Relaxed crystal structures

RbAu2Ga (Pmna), relaxed in r2SCAN:
{"group": "Pmna", "cell": {"a": 6.784, "b": 5.197, "c": 11.784}, "sites": [["Rb", "4h", 0, 0.2018, 0.1144], ["Au", "4g", 0.25, 0.6746, 0.25], ["Au", "4h", 0, 0.3462, 0.4006], ["Ga", "4h", 0, 0.1407, 0.6095]]}

NaAu2Tl (P63/mmc), relaxed in r2SCAN:
{"group": "P6_3/mmc", "cell": {"a": 4.804, "c": 8.98}, "sites": [["Na", "2c", "1/3", "2/3", 0.25], ["Tl", "2a", 0, 0, 0], ["Au", "4f", "1/3", "2/3", 0.5978]]}

NaAu2Tl (Cmcm), relaxed in r2SCAN:
{"group": "Cmcm", "cell": {"a": 4.53, "b": 8.884, "c": 8.948}, "sites": [["Na", "4c", 0, 0.3585, 0.25], ["Tl", "4a", 0, 0, 0], ["Au", "8f", 0, 0.3153, 0.5966]]}

KAu2Tl (Pmma), relaxed in r2SCAN:
{"group": "Pmma", "cell": {"a": 6.035, "b": 4.432, "c": 7.958}, "sites": [["K", "2e", 0.25, 0, 0.7035], ["Au", "2b", 0, 0.5, 0], ["Au", "2e", 0.25, 0, 0.1174], ["Tl", "2f", 0.25, 0.5, 0.3462]]}

NaAu2Tl (Pmma), relaxed in r2SCAN:
{"group": "Pmma", "cell": {"a": 5.685, "b": 4.325, "c": 7.536}, "sites": [["Na", "2e", 0.25, 0, 0.7354], ["Au", "2b", 0, 0.5, 0], ["Au", "2e", 0.25, 0, 0.1468], ["Tl", "2f", 0.25, 0.5, 0.3945]]}

NaAg2Tl (Pmma), relaxed in r2SCAN:
{"group": "Pmma", "cell": {"a": 5.609, "b": 4.553, "c": 7.258}, "sites": [["Na", "2e", 0.25, 0, 0.6972], ["Ag", "2b", 0, 0.5, 0], ["Ag", "2e", 0.25, 0, 0.1187], ["Tl", "2f", 0.25, 0.5, 0.3782]]}

LiAu2Tl (Pmma), relaxed in r2SCAN:
{"group": "Pmma", "cell": {"a": 5.588, "b": 4.224, "c": 7.439}, "sites": [["Li", "2e", 0.25, 0, 0.7936], ["Au", "2b", 0, 0.5, 0], ["Au", "2e", 0.25, 0, 0.1649], ["Tl", "2f", 0.25, 0.5, 0.418]]}

LiAu2Tl (Cmcm), relaxed in r2SCAN:
{"group": "Cmcm", "cell": {"a": 4.115, "b": 15.151, "c": 5.474}, "sites": [["Li", "4c", 0, 0.4146, 0.25], ["Au", "4a", 0, 0, 0], ["Au", "4c", 0, 0.5951, 0.25], ["Tl", "4c", 0, 0.2246, 0.25]]}

NaAu2Tl (Cmcm), relaxed in r2SCAN:
{"group": "Cmcm", "cell": {"a": 5.146, "b": 9.291, "c": 7.751}, "sites": [["Na", "4c", 0, 0.0724, 0.25], ["Au", "8f", 0, 0.2559, 0.5741], ["Tl", "4c", 0, 0.4068, 0.25]]}

NaAu2Tl (Cmcm), relaxed in r2SCAN:
{"group": "Cmcm", "cell": {"a": 4.197, "b": 16.423, "c": 5.704}, "sites": [["Na", "4c", 0, 0.3851, 0.25], ["Au", "4a", 0, 0, 0], ["Au", "4c", 0, 0.5733, 0.25], ["Tl", "4c", 0, 0.1926, 0.25]]}
